Relaxed crystal structures

Sr3VO5 (P4/ncc), relaxed in r2SCAN+U:
{"group": "P4/ncc", "origin": 2, "cell": {"a": 7.035, "c": 11.325}, "sites": [["Sr", "8f", 0.5588, 0.4412, 0.25], ["Sr", "4c", 0.25, 0.25, 0.0103], ["V", "4b", 0.75, 0.25, 0], ["O", "16g", 0.9243, 0.3401, 0.1002], ["O", "4c", 0.25, 0.25, 0.2953]]}

Sr3VO5 (Pnma), relaxed in r2SCAN+U:
{"group": "Pnma", "cell": {"a": 10.033, "b": 7.632, "c": 7.229}, "sites": [["Sr", "8d", 0.1899, 0.4878, 0.1067], ["Sr", "4c", 0.5216, 0.25, 0.8835], ["V", "4c", 0.4138, 0.25, 0.3066], ["O", "4c", 0.2362, 0.25, 0.3645], ["O", "4c", 0.4987, 0.25, 0.5174], ["O", "8d", 0.4433, 0.0615, 0.1721], ["O", "4c", 0.2776, 0.25, 0.8162]]}

Sr3VO5 (Pnma), relaxed in r2SCAN+U:
{"group": "Pnma", "cell": {"a": 12.303, "b": 5.968, "c": 7.405}, "sites": [["Sr", "4c", 0.9007, 0.25, 0.8769], ["Sr", "4c", 0.3083, 0.25, 0.1254], ["Sr", "4c", 0.0796, 0.25, 0.3939], ["V", "4c", 0.6473, 0.25, 0.6749], ["O", "8d", 0.4431, -0.0367, 0.1993], ["O", "8d", 0.2326, 0.5334, 0.3276], ["O", "4c", 0.0966, 0.25, 0.0408]]}

Sr3VO5 (C2/m), relaxed in r2SCAN+U:
{"group": "C2/m", "cell": {"a": 12.873, "b": 3.804, "c": 5.805, "beta": 114.79}, "sites": [["Sr", "2a", 0, 0, 0], ["Sr", "4i", 0.2111, 0, 0.7174], ["V", "2d", 0, 0.5, 0.5], ["O", "2c", 0, 0, 0.5], ["O", "4i", 0.379, 0, 0.1332], ["O", "4i", 0.3794, 0, 0.6095]]}

Sr3VO5 (Pcca), relaxed in r2SCAN+U:
{"group": "Pcca", "cell": {"a": 5.339, "b": 17.9, "c": 5.339}, "sites": [["Sr", "4c", 0, 0.0703, 0.25], ["Sr", "4c", 0, 0.5731, 0.25], ["Sr", "4c", 0, 0.7858, 0.25], ["V", "4c", 0, 0.321, 0.25], ["O", "4c", 0, 0.2079, 0.25], ["O", "4c", 0, 0.4342, 0.25], ["O", "4c", 0, 0.9284, 0.25], ["O", "8f", 0.258, 0.3208, -0.0079]]}

Sr3VO5 (Pcca), relaxed in r2SCAN+U:
{"group": "Pcca", "cell": {"a": 5.349, "b": 35.705, "c": 5.342}, "sites": [["O", "4c", 0, 0.0354, 0.25], ["Sr", "4c", 0, 0.1062, 0.25], ["O", "4c", 0, 0.1752, 0.25], ["V", "4c", 0, 0.2316, 0.25], ["O", "4c", 0, 0.2881, 0.25], ["Sr", "4c", 0, 0.3578, 0.25], ["Sr", "4c", 0, 0.4633, 0.25], ["O", "4c", 0, 0.533, 0.25], ["V", "4c", 0, 0.5895, 0.25], ["O", "4c", 0, 0.6459, 0.25], ["Sr", "4c", 0, 0.7157, 0.25], ["Sr", "4c", 0, 0.8216, 0.25], ["O", "4c", 0, 0.8933, 0.25], ["Sr", "4c", 0, 0.9645, 0.25], ["O", "8f", 0.2567, 0.2315, -0.0068], ["O", "8f", 0.2565, 0.5895, -0.0067]]}

Sr3VO5 (Imma), relaxed in r2SCAN+U:
{"group": "Imma", "cell": {"a": 7.341, "b": 9.817, "c": 8.451}, "sites": [["Sr", "4e", 0, 0.25, 0.0632], ["Sr", "8g", 0.25, 0.5424, 0.25], ["V", "4e", 0, 0.25, 0.4599], ["O", "4a", 0, 0, 0], ["O", "8h", 0, 0.1104, 0.3253], ["O", "8i", 0.1983, 0.25, 0.5834]]}

Sr3VO5 (P4/nbm), relaxed in r2SCAN+U:
{"group": "P4/nbm", "origin": 2, "cell": {"a": 5.33, "c": 18.013}, "sites": [["Sr", "2a", 0.25, 0.25, 0], ["O", "2c", 0.75, 0.25, 0], ["V", "4h", 0.75, 0.25, 0.1114], ["O", "8m", 0.5077, 0.4923, 0.1109], ["O", "4h", 0.75, 0.25, 0.2228], ["Sr", "4g", 0.25, 0.25, 0.2161], ["Sr", "4h", 0.75, 0.25, 0.3596], ["O", "4g", 0.25, 0.25, 0.3587], ["Sr", "2b", 0.25, 0.25, 0.5], ["O", "2d", 0.75, 0.25, 0.5]]}

Sr3VO5 (P1), relaxed in r2SCAN+U:
{"group": "P1", "cell": {"a": 6.789, "b": 7.679, "c": 10.51, "alpha": 100.5, "beta": 93.34, "gamma": 106.45}, "sites": [["Sr", "1a", 0, 0, 0], ["Sr", "1a", 0, 0.5019, 0.0005], ["Sr", "1a", 0.0987, 0.4357, 0.6599], ["Sr", "1a", 0.1001, 0.9383, 0.6599], ["Sr", "1a", 0.3582, 0.8976, 0.2482], ["Sr", "1a", 0.3604, 0.4006, 0.2486], ["Sr", "1a", 0.4585, 0.3417, 0.9081], ["Sr", "1a", 0.4589, 0.8434, 0.9079], ["Sr", "1a", 0.5352, 0.2739, 0.5494], ["Sr", "1a", 0.5358, 0.7783, 0.5506], ["Sr", "1a", 0.9228, 0.0735, 0.3579], ["Sr", "1a", 0.9236, 0.5769, 0.3586], ["V", "1a", 0.6865, 0.7073, 0.1376], ["V", "1a", 0.6881, 0.2076, 0.141], ["V", "1a", 0.7705, 0.6349, 0.7672], ["V", "1a", 0.7723, 0.1365, 0.7709], ["O", "1a", 0.0701, 0.7256, 0.8276], ["O", "1a", 0.0846, 0.2305, 0.827], ["O", "1a", 0.2284, 0.3471, 0.454], ["O", "1a", 0.2304, 0.8464, 0.4543], ["O", "1a", 0.3739, 0.6148, 0.0815], ["O", "1a", 0.3887, 0.1199, 0.0805], ["O", "1a", 0.473, 0.0506, 0.7251], ["O", "1a", 0.4822, 0.5572, 0.728], ["O", "1a", 0.6351, 0.236, 0.3227], ["O", "1a", 0.6363, 0.7363, 0.318], ["O", "1a", 0.6854, 0.9569, 0.136], ["O", "1a", 0.688, 0.4565, 0.1376], ["O", "1a", 0.7254, 0.6722, 0.9592], ["O", "1a", 0.7333, 0.1711, 0.9491], ["O", "1a", 0.7711, 0.3869, 0.7709], ["O", "1a", 0.7731, 0.8863, 0.7721], ["O", "1a", 0.8229, 0.1001, 0.5903], ["O", "1a", 0.8231, 0.5995, 0.5855], ["O", "1a", 0.9765, 0.29, 0.1802], ["O", "1a", 0.9858, 0.7985, 0.1834]]}

Sr3VO5 (I-42d), relaxed in r2SCAN+U:
{"group": "I-42d", "cell": {"a": 16.464, "c": 7.585}, "sites": [["Sr", "8d", 0.8611, 0.25, 0.125], ["Sr", "8d", 0.6391, 0.25, 0.125], ["Sr", "16e", 0.4754, 0.3653, 0.382], ["Sr", "16e", 0.4755, 0.1341, 0.3715], ["V", "8d", 0.3676, 0.25, 0.125], ["V", "8d", 0.1305, 0.25, 0.125], ["O", "8d", 0.2546, 0.25, 0.125], ["O", "8d", 0.4819, 0.25, 0.125], ["O", "8d", 0.0127, 0.25, 0.125], ["O", "16e", 0.3652, 0.3723, 0.1271], ["O", "16e", 0.1355, 0.3728, 0.1201], ["O", "16e", 0.3652, 0.2501, 0.3821], ["O", "4a", 0, 0, 0], ["O", "4b", 0, 0, 0.5]]}

Sr3VO5 (I4/mcm), relaxed in r2SCAN+U:
{"group": "I4/mcm", "cell": {"a": 5.342, "c": 17.892}, "sites": [["Sr", "4b", 0, 0.5, 0.25], ["Sr", "8f", 0, 0, 0.1063], ["V", "4d", 0, 0.5, 0], ["O", "4a", 0, 0, 0.25], ["O", "8g", 0, 0.5, 0.1125], ["O", "8h", 0.2431, 0.7431, 0]]}

Sr3VO5 (I4/mcm), relaxed in HSE06:
{"group": "I4/mcm", "cell": {"a": 5.331, "c": 17.852}, "sites": [["Sr", "4b", 0, 0.5, 0.25], ["Sr", "8f", 0, 0, 0.1064], ["V", "4d", 0, 0.5, 0], ["O", "4a", 0, 0, 0.25], ["O", "8g", 0, 0.5, 0.1122], ["O", "8h", 0.2409, 0.7409, 0]]}

Sr3VO5 (P4/ncc), relaxed in HSE06:
{"group": "P4/ncc", "origin": 2, "cell": {"a": 7.165, "c": 11.195}, "sites": [["Sr", "8f", 0.5476, 0.4524, 0.25], ["Sr", "4c", 0.25, 0.25, 0.0159], ["V", "4b", 0.75, 0.25, 0], ["O", "16g", 0.9287, 0.3215, 0.1002], ["O", "4c", 0.25, 0.25, 0.3005]]}
